Relaxed surfaces of Gd3YO6 (R-3)

Miller indices refer to the conventional cell with roughly a = 9.8 Å, c = 11.5 Å. A slab's termination, or an adsorbate's site, needn't be the most stable one. Unless it was free, the lattice is the bulk crystal's, which may come from another functional.

A (14-50) slab (36 Gd, 72 O and 12 Y atoms), relaxed in r2SCAN:
120
Lattice="11.4051 0 0 3.8017 14.8586 0 0 0 27.5964" pbc="T T F"
O 1.277 1.869 7.748
Y 11.537 3.033 9.015
Gd 2.397 0.751 9.109
Gd 8.852 11.476 9.103
O 4.496 1.483 9.221
O 9.91 1.48 9.177
O 10.724 7.116 9.185
O 4.403 8.026 9.243
Gd 13.975 14.143 9.197
Y 5.715 3.231 9.39
O 1.368 4.869 9.413
O 6.735 5.249 9.359
Gd 12.949 6.991 9.442
O 8.336 9.293 9.359
O 6.818 11.727 9.417
Gd 8.956 5.738 9.513
O 13.091 12.047 9.553
O 9.771 13.451 9.621
Gd 6.004 9.512 9.656
O 4.6 14.011 9.653
O 9.873 4.038 10.524
O 1.411 2.214 10.585
Gd 5.136 6.435 10.665
O 6.843 2.149 10.811
Gd 10.021 8.678 10.772
Gd 13.826 10.421 10.947
O 10.034 10.956 10.919
Y 11.42 12.726 10.894
Gd 5.241 0.255 11.033
O 4.613 4.078 10.989
O 12.395 8.566 11.017
O 4.592 10.761 10.993
Y 5.724 12.719 11.057
O 12.873 14.456 11.122
Gd 9.061 1.904 11.177
O 2.935 6.431 11.191
O 6.867 14.682 11.296
Gd 2.35 4.223 11.363
O 8.982 6.647 11.417
O 6.148 8.37 11.512
O 12.88 11.797 12.442
O 10.038 13.462 12.505
Gd 1.411 0.972 12.553
Gd 6.228 3.481 12.72
Gd 9.992 5.012 12.757
O 12.173 5.452 12.753
O 6.116 5.763 12.809
O 6.795 11.584 12.754
O 10.613 1.256 12.925
Y 13.296 7.439 12.886
O 9.116 9.106 12.945
O 4.589 13.576 12.882
Y 7.576 7.476 12.953
Gd 9.038 11.408 13.048
O 5.306 1.348 13.134
O 8.445 3.271 13.067
O 2.969 9.422 13.05
Gd 5.192 9.87 13.122
Gd 13.779 13.822 13.186
O 2.292 3.03 13.305
O 9.112 6.522 14.292
Gd 12.833 10.589 14.41
O 8.435 0.13 14.546
O 2.959 6.282 14.53
O 6.098 8.205 14.463
Gd 6.168 13.003 14.548
Gd 10.014 14.541 14.474
Y 3.829 2.077 14.644
O 2.289 0.447 14.652
Y 9.513 2.114 14.709
O 12.197 8.296 14.671
O 10.617 10.835 14.715
O 5.288 3.79 14.788
O 10.637 4.101 14.843
Gd 1.413 4.541 14.839
O 8.411 12.827 14.843
Gd 5.176 6.071 14.876
Gd 9.994 8.58 15.043
O 5.168 10.949 15.092
O 13.732 12.614 15.155
O 5.257 1.183 16.085
O 2.422 2.905 16.179
Gd 9.054 5.329 16.233
O 8.339 9.729 16.301
O 8.469 3.122 16.404
Gd 2.343 7.648 16.419
O 13.738 9.954 16.475
Y 9.482 11.692 16.539
O 10.414 0.986 16.579
O 6.791 5.474 16.608
Gd 6.163 9.297 16.563
O 10.614 13.65 16.604
Gd 12.785 13.99 16.65
Y 3.786 11.685 16.702
O 5.171 13.456 16.678
Gd 1.383 0.874 16.824
O 4.561 7.403 16.786
Gd 6.268 3.118 16.931
O 9.993 7.338 17.012
O 1.531 5.514 17.073
Gd 5.403 0.041 17.941
O 10.605 10.4 17.945
O 5.436 10.96 17.976
O 13.52 12.364 18.044
Gd 2.448 3.813 18.084
O 3.07 0.26 18.237
Gd 9.858 2.56 18.154
O 4.669 4.302 18.238
O 10.035 4.683 18.183
Y 5.689 6.321 18.206
O 8.389 12.685 18.18
O 7.007 1.526 18.353
O 0.68 2.437 18.412
O 6.908 8.069 18.376
O 12.899 8.072 18.419
Gd 12.636 10.268 18.399
Gd 9.007 8.801 18.487
Gd 6.355 12.936 18.493
Y 11.272 6.518 18.581
O 10.127 7.682 19.849
